Relaxed structures: amorphous Ge20P10Se70

A learned potential made each cell by melting and quenching, and DFT then relaxed it at 0 K.

A cell of the glass, with its volume free (Ge20P10Se70), relaxed in r2SCAN+rVV10:
100
Lattice="14.4143 0 0 0 14.4143 0 0 0 14.4143" pbc="T T T"
Se 9.11 7.197 0.017
Se 12.455 12.612 0.188
P 8.101 4.124 0.403
Se 7.647 1.893 0.567
Se 5.369 6.338 0.784
Se 1.867 4.05 1.085
Se 6.061 9.807 1.095
Ge 8.083 10.953 1.306
Se 12.286 1.426 1.535
Se 1.2 0.256 1.585
Se 12.632 5.197 1.666
Se 1.225 7.534 1.795
Se 13.743 8.91 1.911
Se 9.953 9.775 2.135
Se 9.814 13.783 2.108
Se 4.588 1.655 2.274
Ge 2.27 2.208 2.498
Ge 0.445 5.359 2.501
Se 7.629 12.959 2.451
Se 8.433 4.654 2.628
Se 2.363 11.039 2.607
Se 11.752 3.354 2.799
Ge 6.531 6.095 2.856
Ge 2.31 13.328 3.157
Se 13.006 12.281 3.395
Ge 0.185 10.534 3.463
Se 4.543 14.084 3.54
Se 4.586 5.299 3.953
Ge 9.159 8.783 4.154
Se 6.922 7.977 4.342
Se 10.564 6.858 4.373
Se 8.714 1.521 4.553
Se 1.268 2.521 4.657
Se 1.021 4.89 4.747
Se 12.614 7.93 4.847
Se 1.612 13.768 5.393
Ge 13.729 13.166 5.478
Se 0.682 10.057 5.795
Se 9.906 10.36 5.8
Se 12.461 0.715 5.959
Ge 5.446 4.486 5.999
Se 5.448 2.092 6.123
P 7.683 1.804 6.343
Se 7.69 5.278 6.304
P 8.13 11.514 6.654
P 9.393 13.342 6.786
Se 13.387 11.262 6.904
Ge 12.563 7.288 7.123
Se 4.301 10.821 7.087
Se 11.78 5.038 7.343
Se 4.079 7.427 7.343
Se 8.295 3.497 7.721
Se 3.869 5.125 7.674
Se 7.801 0.141 7.921
Se 0.799 3.048 8.033
Se 0.337 6.996 8.084
Se 3.739 13.137 8.164
Ge 12.278 0.232 8.277
Se 6.18 7.882 8.381
Se 11.174 8.748 8.381
Se 10.84 12.758 8.514
Ge 13.798 4.898 8.571
Ge 5.705 10.163 8.793
Se 7.932 11.041 8.875
Se 3.446 1.142 9.144
Se 14.353 14.129 9.345
Se 11.296 2.082 9.487
Se 1.318 10.452 9.763
P 0.778 1.761 9.927
Ge 3.108 12.031 10.169
Se 5.824 4.205 10.254
P 11.616 7.66 10.311
Se 9.868 6.144 10.538
P 13.17 2.497 10.693
Se 13.345 4.693 10.918
Se 4.986 10.857 10.981
Se 2.7 5.343 11.077
P 3.746 0.947 11.355
Se 7.735 3.71 11.546
Se 5.901 0.221 11.674
Se 10.762 9.296 11.69
Se 6.746 8.161 11.919
Ge 1.342 9.479 11.917
Se 2.523 13.548 11.91
P 4.748 5.122 12.058
Ge 9.063 7.69 12.106
Se 0.076 7.469 12.173
Se 13.56 12.405 12.505
Se 9.968 0.398 12.553
Se 3.29 8.467 12.834
Se 13.381 1.917 12.85
Ge 6.472 2.174 12.907
P 2.02 6.547 12.959
Se 4.506 3.332 13.528
Se 0.849 11.128 13.541
Se 8.679 11.503 13.48
Ge 11.192 1.98 13.849
Se 10.244 4.158 13.844
Ge 10.175 13.153 14.221
Ge 6.844 7.932 14.281

A cell of the glass, with its volume free (Ge20P10Se70), relaxed in r2SCAN+rVV10:
100
Lattice="14.4995 0 0 0 14.4995 0 0 0 14.4995" pbc="T T T"
Se 4.571 1.893 0.101
P 10.208 5.023 0.087
P 2.375 13.226 0.096
Se 7.938 5.019 0.319
Se 1.761 11.064 0.551
Se 8.483 10.347 0.893
Se 11.873 1.319 1.046
Se 1.531 3.063 0.964
Se 0.556 14.049 1.192
Ge 13.243 5.273 1.515
P 9.901 8.737 1.761
P 6.76 9.354 2.074
Se 6.423 13.998 2.145
Se 10.933 5.453 2.206
Se 14.212 7.372 2.19
Ge 5.017 1.406 2.392
Se 8.137 7.497 2.539
Se 10.416 12.731 2.724
Se 14.399 3.644 2.792
Se 13.758 11.002 2.78
Se 6.344 3.235 3.033
Ge 11.606 0.232 3.144
Se 2.936 1.098 3.471
Se 2.686 9.5 3.49
Se 6.835 10.684 3.914
Ge 11.702 11.151 3.936
Se 10.207 2.009 3.959
Se 10.409 9.191 3.977
P 14.43 6.601 4.297
Se 13.641 0.24 4.395
Se 5.411 7.072 4.372
Ge 0.639 10.123 4.49
Se 2.004 5.724 4.553
Se 13.039 5.028 4.83
Ge 3.221 7.713 4.95
Ge 6.699 2.8 5.308
Ge 6.483 8.912 5.524
Se 7.569 0.56 5.749
Se 14.103 8.315 5.713
Ge 3.275 1.553 5.768
Se 8.098 4.625 5.785
Se 11.242 2.36 6.046
Se 1.18 11.802 6.059
Ge 13.677 13.082 6.134
Se 1.118 2.398 6.282
Se 11.788 11.66 6.253
Se 8.672 8.019 6.383
Se 4.761 3.203 6.605
Se 3.938 13.968 6.744
Se 11.128 6.671 7.034
Se 4.857 9.923 7.044
Ge 9.5 3.435 7.298
Se 3.267 8.211 7.269
Se 8.164 11.081 7.625
P 7.103 0.503 7.947
Se 14.097 14.267 8.175
Se 10.631 14.073 8.305
Se 7.691 7.417 8.417
P 1.537 2.764 8.524
Se 2.41 4.864 8.454
P 4.857 0.432 8.56
Se 10.567 5.12 8.616
Ge 8.477 13.14 8.749
Se 8.003 2.27 8.972
Se 13.781 3.049 9.167
Ge 7.783 9.555 9.491
Se 14.087 12.406 9.648
Se 2.505 10.402 9.716
Se 4.916 12.94 9.695
Se 13.621 5.247 9.994
Se 11.232 10.706 10.018
P 0.959 8.76 10.193
Se 11.127 0.335 10.451
Ge 1.426 5.322 10.568
Se 6.046 5.755 10.664
Se 5.7 9.434 10.738
Ge 12.096 12.728 11.018
Se 8.172 12.817 11.065
Se 9.531 9.571 11.19
P 6.244 13.983 11.26
Se 9.822 6.252 11.458
Se 2.184 7.324 11.518
Se 9.737 3.9 11.607
Se 14.4 9.98 11.844
Se 2.153 3.549 11.929
Ge 2.027 11.061 11.952
Se 6.507 7.701 12.063
Se 5.575 4.056 12.176
Se 13.736 1.432 12.378
Se 1.829 13.386 12.357
Ge 7.794 3.526 12.976
Se 5.69 12.906 13.18
Se 12.314 12.436 13.372
Se 8.322 1.217 13.456
Ge 0.36 3.283 13.487
Se 13.377 5.147 13.629
Se 10.549 7.075 13.629
Se 3.349 10.025 13.647
Ge 13.276 14.48 14.173
Ge 6.353 0.323 14.413

A cell of the glass, with its volume free (Ge20P10Se70), relaxed in r2SCAN+rVV10:
100
Lattice="14.4904 0 0 0 14.4904 0 0 0 14.4904" pbc="T T T"
Ge 8.122 5.294 0.091
Se 4.929 2.141 0.155
Se 7.84 14.128 0.257
Ge 13.788 9.159 0.388
Se 2.705 11.497 0.807
Se 13.66 13.317 0.762
Se 4.154 0.048 0.908
Se 6.719 6.999 1.01
Se 8.585 3.234 1.19
Ge 8.208 12.026 1.194
Se 12.537 3.749 1.416
Se 1.7 5.052 1.67
Ge 13.883 5.701 1.655
Se 11.936 9.834 1.742
Se 1.345 1.546 1.858
Se 6.378 2.778 1.9
Se 8.281 8.471 2.026
Se 6.024 11.499 2.034
Se 0.973 9.172 2.079
P 0.412 14.014 2.554
Ge 13.929 2.471 2.879
Se 9.643 12.145 3.082
Se 4.4 8.702 3.298
Ge 13.461 8.903 3.314
Ge 6.594 9.611 3.349
Se 5.049 5.282 3.35
Se 13.024 0.405 3.584
Se 13.015 6.606 3.679
Ge 1.887 4.679 4.018
Se 6.189 13.772 4.085
Se 8.849 6.232 4.413
Se 3.934 3.59 4.565
Se 9.365 2.194 4.693
P 4.399 6.968 4.775
Ge 7.988 12.386 4.806
Se 14.481 3.601 4.92
Se 2.074 11.595 4.97
Se 2.132 6.846 5.056
Se 2.641 13.865 5.218
P 14.282 11.823 5.369
Se 13.683 9.625 5.548
Se 7.317 10.188 5.512
P 10.623 7.005 5.68
Ge 9.001 4.292 5.752
Se 5.939 0.704 5.97
Ge 8.224 1.011 6.43
Se 5.503 7.16 6.541
Se 9.199 13.324 6.616
Se 11.093 4.976 6.667
Se 2.4 2.232 7.21
Se 7.191 4.124 7.246
Se 2.97 9.562 7.163
Se 9.758 8.311 7.432
Ge 2.355 14.309 7.557
Se 14.133 11.87 7.659
Se 0.029 14.155 8.016
Se 13.353 7.099 8.265
Se 8.326 2.337 8.421
P 3.026 11.5 8.356
Se 5.264 11.841 8.52
Se 13.271 2.989 8.573
Se 1.973 5.657 8.626
P 4 2.288 8.822
Se 11.634 14.47 8.962
Ge 11.121 7.329 9.097
Se 5.846 9.607 9.146
P 3.761 8.7 9.153
Se 4.044 0.053 9.31
Ge 14.167 5.089 9.265
Se 5.181 5.46 9.788
Se 9.361 0.009 9.972
Se 10.11 5.369 9.98
Se 2.607 10.334 10.285
P 3.106 5.006 10.437
Se 12.291 12.779 10.449
Se 2.84 2.83 10.805
Ge 12.801 2.732 10.909
Se 6.84 0.424 11.078
Se 11.197 8.625 11.115
Se 7.654 8.067 11.479
Se 13.923 4.778 11.586
Ge 9.72 6.887 11.781
Se 10.617 2.781 11.881
Ge 6.014 6.448 11.859
P 10.116 0.617 12.071
Se 9.152 11.864 12.117
Se 13.773 1.019 12.198
Se 1.994 13.411 12.299
P 12.098 13.993 12.337
Se 2.57 5.93 12.448
Se 4.124 7.68 12.63
Ge 7.252 13.242 12.594
Se 5.511 11.613 12.655
Se 6.744 4.45 12.836
Se 14.239 10.366 12.907
Ge 3.85 12.863 13.706
Se 10.238 6.173 13.987
Se 8.878 10.444 14.019
Ge 0.836 12.197 14.004
Se 13.603 6.916 14.112

A cell of the glass, with its volume free (Ge20P10Se70), relaxed in r2SCAN+rVV10:
100
Lattice="14.4074 0 0 0 14.4074 0 0 0 14.4074" pbc="T T T"
Se 4.9 5.091 0.04
Se 10.664 8.696 0.142
Se 5.333 9.41 0.415
Ge 5.412 2.859 0.751
P 13.582 0.906 0.915
Se 13.425 3.179 0.973
P 3.434 12.643 1.005
P 2.753 0.379 1.136
Se 9.775 6.729 1.148
Se 1.404 11.672 1.37
Se 2.207 3.989 1.746
Se 3.704 8.368 1.732
Se 8.447 10.18 2.011
Se 11.57 12.605 2.183
Se 7.766 13.848 2.671
Ge 2.316 9.985 2.815
P 0.269 3.41 2.883
Se 6.889 6.778 3.049
Se 5.67 2.873 3.116
Ge 9.4 12.103 3.083
Se 4.536 12.413 3.052
Ge 10.402 6.347 3.415
Se 0.63 1.266 3.559
Se 9.271 4.239 3.552
Se 0.698 8.428 3.569
Ge 3.517 3.683 3.695
Se 12.693 5.899 3.73
Ge 7.995 8.752 3.844
P 11.204 3.026 3.938
Se 10.307 0.982 4.345
Se 13.125 10.878 4.434
Se 2.999 11.446 4.581
Se 3.56 5.767 4.898
Se 6.305 9.943 4.945
Se 7.016 14.251 4.858
Se 9.907 8.022 5.029
Se 2.234 2.167 5.088
Ge 5.854 6.333 5.14
P 0.367 9.696 5.497
Se 9.65 11.924 5.455
P 8.518 1.418 5.722
P 12.575 5.478 5.985
Se 11.702 3.348 6.122
Ge 11.96 12.154 6.085
Se 7.074 4.592 6.204
Se 0.426 5.12 6.233
Se 5.867 8.292 6.55
Se 13.061 14.235 6.638
Se 13.257 8.478 6.702
Se 5.288 0.033 7.517
Se 9.329 0.372 7.604
Ge 0.428 7.008 7.694
Se 1.421 11.886 7.712
Se 2.454 8.255 7.781
Se 3.559 3.602 7.875
Se 0.486 2.331 8.248
Ge 5.767 4.509 8.181
Se 11.91 11.357 8.347
Se 7.412 11.497 8.311
Ge 13.758 12.856 8.469
Ge 7.346 13.889 8.57
Ge 4.57 1.771 8.998
P 2.067 10.132 9.087
Se 5.807 6.638 9.255
Se 5.398 11.036 9.404
Se 6.589 2.864 9.684
Se 11.608 3.209 9.703
Ge 13.912 3.878 9.807
Se 14.304 6.229 9.901
Se 0.104 9.773 10.202
Ge 0.998 1.225 10.286
Se 10.397 5.065 10.34
Se 3.223 0.411 10.452
Se 9.424 9.266 10.621
Se 11.647 8.521 10.738
Se 9.782 13.604 10.738
Se 13.904 13.793 10.654
Se 7.576 14.344 10.9
Se 6.24 9.612 11.158
Se 5.171 5.825 11.357
Ge 9.562 11.398 11.713
Se 0.458 2.97 11.81
Se 2.87 7.781 12.052
Se 7.409 6.023 12.179
Ge 1.333 9.578 12.245
Se 2.88 11.394 12.287
Ge 4.34 9.54 12.643
Se 10.604 5.226 12.701
Ge 11.703 7.376 12.858
Se 11.603 11.327 12.942
Se 7.705 11.571 13.185
Se 13.952 6.959 13.535
Se 12.031 0.722 13.661
Se 0.999 0.281 14.036
Se 4.401 1.013 14.094
Se 7.531 2.835 14.121
Se 0.004 9.19 14.182
Se 8.596 13.554 14.2
P 7.212 5.149 14.254
Ge 10.935 13.117 14.374

A cell of the glass, with its volume free (Ge20P10Se70), relaxed in r2SCAN+rVV10:
100
Lattice="14.4495 0 0 0 14.4495 0 0 0 14.4495" pbc="T T T"
Se 8.633 12.121 0.129
Se 4.745 12.867 0.199
Se 3.118 11.173 0.401
Ge 2.604 3.283 0.645
Se 8.405 6.985 0.825
Se 10.872 3.727 0.934
Se 13.371 9.837 0.95
Se 2.416 0.884 1.017
Se 13.086 1.031 1.034
Se 14.049 5.1 1.329
Ge 6.597 11.806 1.345
Se 6.202 9.492 1.407
Se 6.561 5.76 1.605
Ge 13.176 12.104 1.569
Se 2.249 8.178 1.742
P 0.505 0.628 2.146
Ge 1.431 6.065 2.488
Se 3.207 4.485 2.573
Se 11.177 12.286 2.783
Se 0.684 12.933 2.813
Se 6.64 3.037 3.048
P 10.352 4.498 3.012
Se 11.564 6.435 3.255
Se 6.835 12.682 3.541
P 7.263 5.22 3.761
Se 0.407 2.003 3.903
Se 11.617 2.827 3.939
Se 4.514 12.599 3.963
Ge 2.095 8.625 4.104
Se 8.188 7.963 4.244
Se 2.61 1.359 4.663
Se 0.948 6.627 4.733
Se 5.983 1.723 4.868
Se 13.166 9.401 4.871
Ge 11.887 11.4 4.893
Se 0.854 10.456 5.008
Se 4.257 8.899 5.075
Se 5.569 5.801 5.186
Se 9.529 14.412 5.165
Se 10.509 6.658 5.381
Se 9.753 10.714 5.624
Se 4.124 11.159 5.754
P 6.846 7.644 5.96
Se 13.052 13.114 6.029
Ge 7.914 1.361 6.196
Ge 11.123 3.366 6.22
Se 8.743 3.54 6.505
P 2.008 1.872 6.794
Se 12.05 5.397 6.889
Ge 11.14 14.215 6.895
Se 3.95 2.896 7.439
Se 12.221 1.768 7.585
Se 8.082 6.569 7.633
Se 2.088 14.225 7.702
Se 6.657 0.128 7.856
Ge 9.695 10.988 7.97
Se 1.837 6.156 8.175
Se 7.385 10.454 8.338
Se 13.681 10.829 8.504
Se 10.326 13.097 8.849
Ge 2.709 4.111 9.033
Se 4.532 8.253 9.111
Ge 8.39 8.414 9.086
Se 10.654 9.173 9.171
Se 0.565 9.107 9.447
Se 9.306 2.106 9.665
Ge 1.331 0.55 9.831
Ge 7.306 0.916 9.985
Se 0.903 2.876 9.994
P 2.787 7.082 10.06
Se 13.521 14.354 10.295
Se 13.532 6.032 10.426
Ge 14.116 12.089 10.468
Se 3.813 5.167 10.829
Se 2.024 11.786 10.764
Se 5.778 2.45 11.022
P 13.506 8.251 10.977
P 11.384 5.577 11.194
Ge 5.593 8.5 11.239
Se 7.359 13.336 11.187
Se 7.796 7.666 11.26
Se 2.594 13.938 11.55
Se 12.039 3.459 11.825
Ge 9.838 2.577 11.908
Se 5.557 10.739 12.008
Se 12.809 11.108 12.271
Se 8.296 4.25 12.586
Se 0.367 8.09 12.842
P 5.024 1.44 12.946
Se 4.421 7.479 13.08
Se 10.299 0.623 13.17
Se 11.346 6.78 13.155
Ge 8.161 14.045 13.294
P 0.138 10.291 13.509
Se 4.636 3.481 13.888
Se 0.889 4.437 13.918
Ge 4.753 9.67 13.965
Ge 9.686 5.372 14.136
Se 13.183 13.487 14.075
Se 6.764 1.128 14.43

A cell of the glass, with its volume free (Ge20P10Se70), relaxed in r2SCAN+rVV10:
100
Lattice="14.4556 0 0 0 14.4556 0 0 0 14.4556" pbc="T T T"
P 2.802 0.729 0.005
Se 1.152 10.13 0.154
Se 11.156 1.791 0.378
Se 7.953 3.851 0.397
Se 2.817 8.634 0.728
Se 4.935 1.167 0.907
Se 8.054 12.856 0.85
Se 9.735 9.543 1.027
Se 6.354 7.309 1.489
Se 6.342 11.407 1.611
Se 12.642 13.219 1.735
Se 1.597 6.938 1.919
Ge 7.521 9.322 1.859
Se 8.247 2.173 2.026
P 13.62 2.706 2.253
Se 1.015 12.98 2.406
Se 13.323 4.953 2.487
Se 1.429 2.52 2.643
Se 3.406 12.554 2.634
Se 9.53 5.679 2.685
P 4.497 1.224 3.165
Se 4.989 3.472 3.209
Ge 9.962 10.195 3.3
P 12.036 12.403 3.592
Ge 9.092 3.624 3.75
Se 3.006 6.42 3.697
Se 6.557 0.154 3.823
Se 12.232 10.096 3.927
Se 9.796 12.537 3.884
Se 1.124 9.811 4.058
Se 8.086 9.112 4.205
Ge 12.274 4.781 4.616
Ge 2.898 11.302 4.572
Ge 0.704 13.929 4.591
Se 10.615 6.517 4.668
Se 1.042 1.856 4.848
Se 11.068 2.73 4.77
Ge 2.607 8.301 5.11
Se 12.947 13.331 5.423
Ge 5.592 3.655 5.487
Se 4.465 9.772 5.497
Se 7.869 4.086 5.804
P 6.371 0.206 6.047
Se 2.222 12.954 6.151
P 14.172 7.148 6.318
Se 13.816 4.865 6.438
Se 4.118 5.137 6.628
Se 8.459 0.687 6.72
Se 4.837 1.666 6.679
Se 5.561 12.851 7.149
Se 1.776 7.516 7.212
P 11.276 7.254 7.325
Se 10.033 9.191 7.305
Se 7.536 11.619 7.315
Se 6.63 7.614 7.47
Se 13.779 11.145 8.211
Se 13.226 7.77 8.332
Se 11.453 1.911 8.448
Ge 8.741 13.395 8.384
Ge 5.457 5.823 8.509
Se 14.316 13.61 8.456
Se 10.856 12.412 8.604
Ge 8.575 7.992 8.745
Se 10.041 6.099 8.882
Ge 12.201 14.271 9.328
Se 6.799 4.041 9.363
Se 2.802 12.191 9.677
Se 0.995 1.254 9.881
Ge 0.753 11.04 10.092
Se 3.995 6.643 10.154
Se 7.887 0.04 10.292
Ge 11.646 2.521 10.748
Se 1.232 8.809 10.704
P 6.117 9.575 10.743
Se 8.372 9.226 10.765
Se 5.943 11.855 10.832
Se 13.373 4.158 10.943
Se 11.722 7.916 11.144
Ge 1.773 13.859 11.079
Se 2.656 3.122 11.496
Se 9.585 3.327 11.52
Se 12.086 0.364 11.645
P 6.495 4.1 11.589
P 7.948 12.641 11.637
Ge 4.292 4.857 11.722
Se 0.032 12.393 11.932
Se 7.632 5.971 12.341
Ge 12.612 5.963 12.301
Se 3.624 14.144 12.627
Ge 0.195 8.854 12.827
Se 12.354 9.493 12.765
Se 5.689 9.419 12.986
Se 0.273 6.519 13.284
Se 7.242 13.927 13.41
Ge 5.94 7.144 13.606
Se 2.07 2.816 13.748
Ge 10.111 3.673 13.814
Se 4.098 5.696 13.896
Se 11.196 5.723 14.177
Se 13.445 2.35 14.451
